Relaxed structures from a DFT study of pyridine adsorbed on bare monoclinic ZrO2(-111)

They can include metastable forms and reference structures, such as a clean host or a free molecule. Learned potentials proposed many of the starting structures, and made any amorphous part.

A slab (C5H5NO72Zr36), relaxed in r2SCAN+rVV10 with the first 36 atoms held:
119
Lattice="11.9703 0 0 -4.9808 11.1149 0 0 0 30" pbc="T T F"
O 8.003 3.232 5
O 2.352 6.937 5
O -3.298 10.642 5
O 10.682 0.442 5.446
O 5.032 4.147 5.446
O -0.619 7.852 5.446
O 4.436 0.532 5.537
O -1.214 4.237 5.537
O 5.106 7.942 5.537
O 8.232 0.659 5.926
Zr 9.528 2.347 5.899
O 2.582 4.364 5.926
Zr 3.877 6.052 5.899
O -3.069 8.069 5.926
Zr -1.773 9.757 5.899
O 1.8 2.027 6.142
O 8.12 5.732 6.142
O 2.47 9.437 6.142
Zr 3.832 2.599 6.155
Zr -1.819 6.304 6.155
Zr 4.501 10.009 6.155
Zr 6.307 0.128 6.431
Zr 0.589 0.353 6.428
Zr 0.657 3.833 6.431
Zr 6.909 4.058 6.428
Zr 6.976 7.538 6.431
Zr 1.258 7.763 6.428
O 5.876 2.143 6.948
O 0.226 5.848 6.948
O 6.546 9.553 6.948
O -0.562 2.257 7.149
O 5.758 5.962 7.149
O 0.108 9.667 7.149
O 8.593 3.098 7.498
O 2.943 6.803 7.498
O -2.708 10.508 7.498
O 3.772 2.964 8.141
O -1.878 6.66 8.13
O 4.443 10.357 8.14
O 6.695 0.212 8.511
O 1.044 3.912 8.511
O 7.357 7.626 8.508
O 0.245 0.304 8.737
O 6.561 4.007 8.737
O 0.91 7.715 8.734
Zr 5.535 2.073 9.047
Zr -0.096 5.77 9.053
Zr 6.207 9.473 9.051
O 4.25 0.474 9.195
O -1.392 4.173 9.222
O 4.918 7.88 9.224
Zr -0.275 2.287 9.289
Zr 6.045 5.995 9.288
Zr 0.391 9.699 9.286
Zr 8.62 3.606 9.514
Zr 2.957 7.29 9.528
Zr -2.682 11.023 9.515
O 9.733 1.716 9.585
O 4.097 5.425 9.607
O -1.561 9.14 9.606
Zr -2.853 7.539 9.743
Zr 8.451 0.127 9.754
Zr 2.789 3.847 9.777
O 1.786 1.897 10.082
O 8.104 5.594 10.066
O 2.45 9.288 10.08
O 7.296 1.978 10.298
O 1.649 5.686 10.292
O -4.003 9.393 10.297
O -1.105 6.662 10.633
O 4.56 2.941 10.669
O 5.245 10.362 10.672
O -0.275 2.72 11.319
O 6.088 6.509 11.309
O 0.425 10.232 11.306
O 8.916 3.635 11.655
O 3.245 7.33 11.695
O -2.394 11.06 11.661
O 8.117 0.043 11.854
O 2.454 3.769 11.886
O -3.18 7.461 11.853
Zr 2.114 9.243 12.347
Zr 1.44 1.836 12.377
Zr 7.692 2.056 12.377
Zr 7.765 5.54 12.378
Zr -3.609 9.478 12.377
Zr 2.045 5.779 12.486
Zr 4.529 3.299 12.644
Zr -1.148 6.991 12.609
O 0.86 7.589 12.599
O 0.236 0.164 12.714
O 6.564 3.862 12.66
O 0.056 5.217 12.714
Zr 5.186 10.705 12.655
O 5.775 1.524 12.911
Zr -1.189 3.55 12.89
Zr 5.155 7.245 12.903
O 6.435 8.944 12.883
Zr -0.51 10.956 12.908
O 4.018 5.321 13.224
O 9.55 1.647 13.286
O -1.748 9.081 13.278
O 3.312 1.755 13.382
O -2.343 5.453 13.379
O 3.981 9.16 13.365
O 0.357 2.703 13.815
O 6.683 6.372 13.812
O 1.009 10.04 13.81
N 1.787 5.999 14.871
H 2.123 3.957 14.975
H 1.349 8.027 14.968
C 1.466 7.115 15.545
C 1.903 4.849 15.551
C 1.702 4.769 16.918
C 1.266 7.117 16.917
H 1.789 3.811 17.414
H 1.016 8.045 17.413
C 1.384 5.925 17.617
H 1.224 5.896 18.688

A slab (C5H5NO72Zr36), relaxed in r2SCAN+rVV10 with the first 36 atoms held:
119
Lattice="11.9703 0 0 -4.9808 11.1149 0 0 0 30" pbc="T T F"
O 8.003 3.232 5
O 2.352 6.937 5
O -3.298 10.642 5
O 10.682 0.442 5.446
O 5.032 4.147 5.446
O -0.619 7.852 5.446
O 4.436 0.532 5.537
O -1.214 4.237 5.537
O 5.106 7.942 5.537
O 8.232 0.659 5.926
Zr 9.528 2.347 5.899
O 2.582 4.364 5.926
Zr 3.877 6.052 5.899
O -3.069 8.069 5.926
Zr -1.773 9.757 5.899
O 1.8 2.027 6.142
O 8.12 5.732 6.142
O 2.47 9.437 6.142
Zr 3.832 2.599 6.155
Zr -1.819 6.304 6.155
Zr 4.501 10.009 6.155
Zr 6.307 0.128 6.431
Zr 0.589 0.353 6.428
Zr 0.657 3.833 6.431
Zr 6.909 4.058 6.428
Zr 6.976 7.538 6.431
Zr 1.258 7.763 6.428
O 5.876 2.143 6.948
O 0.226 5.848 6.948
O 6.546 9.553 6.948
O -0.562 2.257 7.149
O 5.758 5.962 7.149
O 0.108 9.667 7.149
O 8.593 3.098 7.498
O 2.943 6.803 7.498
O -2.708 10.508 7.498
O 3.773 2.946 8.141
O -1.878 6.668 8.141
O 4.441 10.364 8.13
O 6.688 0.216 8.508
O 1.044 3.916 8.512
O 7.364 7.617 8.511
O 0.241 0.305 8.734
O 6.565 4.008 8.737
O 0.911 7.712 8.737
Zr -0.115 5.777 9.046
Zr 5.538 2.063 9.051
Zr 6.224 9.475 9.053
O 4.248 0.47 9.225
O -1.4 4.178 9.196
O 4.928 7.878 9.223
Zr -0.279 2.289 9.286
Zr 6.045 5.991 9.289
Zr 0.394 9.699 9.288
Zr 8.619 3.613 9.515
Zr 2.969 7.311 9.514
Zr -2.694 10.995 9.528
O 9.739 1.73 9.605
O 4.082 5.421 9.584
O -1.553 9.129 9.607
Zr 8.447 0.129 9.744
Zr 2.8 3.832 9.754
Zr -2.862 7.551 9.777
O 1.78 1.877 10.081
O 8.106 5.602 10.082
O 2.453 9.299 10.066
O 7.298 1.983 10.297
O 1.646 5.682 10.298
O -4.001 9.39 10.292
O 5.215 10.368 10.632
O 4.575 2.952 10.672
O -1.091 6.646 10.668
O -0.246 2.82 11.307
O 6.044 6.422 11.319
O 0.437 10.212 11.309
O 8.906 3.649 11.662
O 3.265 7.339 11.655
O -2.406 11.034 11.696
O 8.12 0.05 11.853
O 2.466 3.747 11.854
O -3.197 7.473 11.886
Zr 1.443 1.832 12.348
Zr 7.692 2.067 12.377
Zr 7.759 5.54 12.377
Zr 2.041 5.76 12.377
Zr 2.114 9.244 12.378
Zr -3.606 9.483 12.486
O 0.191 0.177 12.602
Zr -1.122 7.003 12.644
Zr 5.171 10.694 12.609
Zr 4.516 3.294 12.655
O 6.555 3.867 12.715
O 0.913 7.565 12.661
O 6.375 8.92 12.71
O 5.765 1.533 12.882
Zr -1.18 3.545 12.909
O 0.124 5.228 12.91
Zr 5.13 7.254 12.89
Zr -0.496 10.949 12.903
O -1.633 9.024 13.225
O 9.552 1.67 13.279
O 3.898 5.351 13.286
O 3.311 1.749 13.365
O -2.339 5.459 13.383
O 3.977 9.158 13.379
O 0.338 2.628 13.811
O 6.676 6.407 13.815
O 1.032 10.076 13.812
N -3.874 9.688 14.871
H 0.634 0.593 14.975
H 8.471 7.652 14.965
C -3.752 8.534 15.544
C -4.231 10.792 15.547
C 7.986 8.438 16.905
C -4.463 10.777 16.913
H 0.239 0.581 17.412
H 8.079 7.477 17.393
C 7.629 9.581 17.605
H 7.443 9.539 18.671

A slab (C5H5NO72Zr36), relaxed in r2SCAN+rVV10 with the first 36 atoms held:
119
Lattice="11.9703 0 0 -4.9808 11.1149 0 0 0 30" pbc="T T F"
O 8.003 3.232 5
O 2.352 6.937 5
O -3.298 10.642 5
O 10.682 0.442 5.446
O 5.032 4.147 5.446
O -0.619 7.852 5.446
O 4.436 0.532 5.537
O -1.214 4.237 5.537
O 5.106 7.942 5.537
O 8.232 0.659 5.926
Zr 9.528 2.347 5.899
O 2.582 4.364 5.926
Zr 3.877 6.052 5.899
O -3.069 8.069 5.926
Zr -1.773 9.757 5.899
O 1.8 2.027 6.142
O 8.12 5.732 6.142
O 2.47 9.437 6.142
Zr 3.832 2.599 6.155
Zr -1.819 6.304 6.155
Zr 4.501 10.009 6.155
Zr 6.307 0.128 6.431
Zr 0.589 0.353 6.428
Zr 0.657 3.833 6.431
Zr 6.909 4.058 6.428
Zr 6.976 7.538 6.431
Zr 1.258 7.763 6.428
O 5.876 2.143 6.948
O 0.226 5.848 6.948
O 6.546 9.553 6.948
O -0.562 2.257 7.149
O 5.758 5.962 7.149
O 0.108 9.667 7.149
O 8.593 3.098 7.498
O 2.943 6.803 7.498
O -2.708 10.508 7.498
O 3.77 2.959 8.145
O -1.873 6.655 8.138
O 4.446 10.372 8.136
O 6.689 0.217 8.513
O 1.05 3.918 8.515
O 7.363 7.623 8.508
O 0.244 0.307 8.739
O 6.563 4.01 8.737
O 0.91 7.707 8.74
Zr -0.1 5.765 9.05
Zr 6.209 9.479 9.047
Zr 5.524 2.079 9.071
O 4.246 0.469 9.205
O -1.4 4.178 9.201
O 4.919 7.886 9.197
Zr -0.274 2.297 9.287
Zr 6.041 5.995 9.284
Zr 0.393 9.7 9.281
Zr 8.618 3.606 9.514
Zr 2.966 7.314 9.514
Zr -2.685 11.016 9.516
O 9.742 1.724 9.605
O 4.09 5.434 9.606
O -1.563 9.127 9.597
Zr -2.848 7.535 9.75
Zr 8.445 0.13 9.752
Zr 2.827 3.821 9.794
O 1.774 1.894 10.09
O 8.097 5.596 10.072
O 2.448 9.307 10.059
O 7.299 1.982 10.297
O 1.652 5.674 10.309
O -4.01 9.382 10.292
O 4.564 2.94 10.692
O -1.084 6.641 10.671
O 5.23 10.351 10.669
O -0.26 2.813 11.311
O 6.066 6.513 11.303
O 0.413 10.195 11.303
O 3.244 7.37 11.647
O -2.409 11.031 11.642
O 8.894 3.65 11.659
O 8.108 0.054 11.856
O 2.482 3.76 11.916
O -3.185 7.461 11.853
Zr 1.423 1.834 12.365
Zr 7.669 2.072 12.373
Zr 7.754 5.545 12.354
Zr 2.032 5.788 12.382
Zr 2.101 9.257 12.371
Zr -3.624 9.47 12.37
Zr -1.144 7.003 12.65
Zr 5.172 10.717 12.647
O 0.214 0.17 12.658
O 6.539 3.878 12.687
O 0.885 7.582 12.668
Zr 4.496 3.295 12.784
O 5.749 1.524 12.874
Zr -1.189 3.554 12.91
O 0.105 5.246 12.904
Zr 5.121 7.27 12.891
O 6.424 8.958 12.894
Zr -0.525 10.949 12.892
O 9.542 1.668 13.276
O 3.893 5.448 13.288
O -1.758 9.069 13.282
O 3.277 1.684 13.351
O -2.351 5.458 13.366
O 3.976 9.168 13.363
O 0.333 2.661 13.811
O 6.667 6.39 13.798
O 1.001 10.072 13.804
H 6.172 4.84 15.036
N 4.729 3.366 15.199
H 3.263 1.97 15.55
C 5.619 4.218 15.732
C 3.982 2.622 16.028
C 5.804 4.336 17.1
C 4.108 2.687 17.406
H 6.537 5.038 17.476
H 3.481 2.062 18.028
C 5.041 3.555 17.955
H 5.167 3.623 19.029

A slab (C5H5NO72Zr36), relaxed in r2SCAN+rVV10 with the first 36 atoms held:
119
Lattice="11.9703 0 0 -4.9808 11.1149 0 0 0 30" pbc="T T F"
O 8.003 3.232 5
O 2.352 6.937 5
O -3.298 10.642 5
O 10.682 0.442 5.446
O 5.032 4.147 5.446
O -0.619 7.852 5.446
O 4.436 0.532 5.537
O -1.214 4.237 5.537
O 5.106 7.942 5.537
O 8.232 0.659 5.926
Zr 9.528 2.347 5.899
O 2.582 4.364 5.926
Zr 3.877 6.052 5.899
O -3.069 8.069 5.926
Zr -1.773 9.757 5.899
O 1.8 2.027 6.142
O 8.12 5.732 6.142
O 2.47 9.437 6.142
Zr 3.832 2.599 6.155
Zr -1.819 6.304 6.155
Zr 4.501 10.009 6.155
Zr 6.307 0.128 6.431
Zr 0.589 0.353 6.428
Zr 0.657 3.833 6.431
Zr 6.909 4.058 6.428
Zr 6.976 7.538 6.431
Zr 1.258 7.763 6.428
O 5.876 2.143 6.948
O 0.226 5.848 6.948
O 6.546 9.553 6.948
O -0.562 2.257 7.149
O 5.758 5.962 7.149
O 0.108 9.667 7.149
O 8.593 3.098 7.498
O 2.943 6.803 7.498
O -2.708 10.508 7.498
O 3.774 2.954 8.136
O -1.877 6.657 8.139
O 4.446 10.367 8.138
O 6.692 0.216 8.513
O 1.043 3.92 8.509
O 7.363 7.623 8.51
O 0.241 0.301 8.74
O 6.562 4.009 8.735
O 0.91 7.715 8.739
Zr -0.109 5.774 9.049
Zr 6.212 9.477 9.049
Zr 5.541 2.07 9.052
O 4.252 0.471 9.213
O -1.4 4.178 9.203
O 4.919 7.884 9.197
Zr -0.276 2.29 9.285
Zr 6.041 5.995 9.287
Zr 0.389 9.705 9.301
Zr 8.618 3.606 9.518
Zr 2.966 7.315 9.512
Zr -2.682 11.013 9.522
O 9.744 1.721 9.602
O 4.089 5.433 9.603
O -1.565 9.127 9.596
Zr 8.45 0.131 9.756
Zr 2.801 3.834 9.756
Zr -2.852 7.535 9.757
O 1.78 1.889 10.072
O 8.097 5.593 10.075
O 2.447 9.306 10.07
O 7.304 1.981 10.293
O 1.647 5.686 10.294
O -4.006 9.382 10.3
O 4.559 2.955 10.655
O -1.086 6.645 10.672
O 5.233 10.348 10.669
O -0.253 2.803 11.305
O 6.071 6.523 11.307
O 0.393 10.18 11.332
O 8.912 3.638 11.663
O 3.254 7.351 11.654
O -2.397 11.036 11.661
O 8.114 0.055 11.858
O 2.466 3.763 11.856
O -3.185 7.457 11.861
Zr 1.431 1.831 12.359
Zr 7.683 2.068 12.382
Zr 7.754 5.543 12.366
Zr 2.032 5.773 12.374
Zr 2.107 9.242 12.357
Zr -3.611 9.47 12.382
Zr 4.507 3.295 12.649
O 6.535 3.876 12.594
Zr 5.181 10.707 12.649
O 0.221 0.162 12.659
Zr -1.142 7.002 12.656
O 0.891 7.571 12.667
O 5.744 1.528 12.804
Zr -1.18 3.548 12.906
O 0.107 5.239 12.893
Zr 5.133 7.258 12.904
O 6.434 8.941 12.903
Zr -0.51 10.955 12.962
O 3.291 1.744 13.316
O 9.566 1.653 13.278
O 3.89 5.383 13.285
O -1.748 9.059 13.291
O -2.348 5.452 13.373
O 3.982 9.161 13.363
O 0.344 2.66 13.804
O 6.646 6.342 13.812
O 1.041 10.057 13.806
H 6.824 0.086 15.696
C 6.434 1.097 15.738
N 5.107 1.204 15.698
C 4.589 2.44 15.737
H 3.506 2.499 15.746
C 6.748 3.471 15.726
C 5.36 3.596 15.725
H 7.37 4.359 15.694
H 4.892 4.573 15.715
H 8.367 2.04 15.8
C 7.296 2.196 15.764
